Relaxed crystal structures

CuTi2S4 (R-3m), relaxed in r2SCAN:
{"group": "R-3m", "cell": {"a": 7.022, "c": 34.694}, "sites": [["Cu", "6c", 0, 0, 0.1465], ["Cu", "6c", 0, 0, 0.3127], ["Ti", "3a", 0, 0, 0], ["Ti", "3b", 0, 0, 0.5], ["Ti", "18h", 0.1662, 0.8338, 0.2511], ["S", "6c", 0, 0, 0.2115], ["S", "6c", 0, 0, 0.3767], ["S", "18h", 0.1593, 0.8407, 0.5422], ["S", "18h", 0.1603, 0.8397, 0.9563]]}

Bi2ZnO4 (P4/ncc), relaxed in r2SCAN:
{"group": "P4/ncc", "origin": 2, "cell": {"a": 8.663, "c": 5.836}, "sites": [["Bi", "8f", 0.0793, 0.9207, 0.25], ["Zn", "4c", 0.25, 0.25, 0.0658], ["O", "16g", 0.0493, 0.1411, 0.0903]]}

Li2CuF4 (Pc), relaxed in r2SCAN:
{"group": "Pc", "cell": {"a": 5.599, "b": 5.244, "c": 5.491, "beta": 118.95}, "sites": [["Li", "2a", 0, 0.2013, 0], ["Li", "2a", 0.2748, 0.2665, 0.5619], ["Cu", "2a", 0.5642, 0.2575, 0.1221], ["F", "2a", 0.2108, 0.4017, 0.8783], ["F", "2a", 0.3877, 0.0916, 0.3031], ["F", "2a", 0.662, 0.3712, 0.8494], ["F", "2a", 0.9209, 0.1196, 0.3247]]}
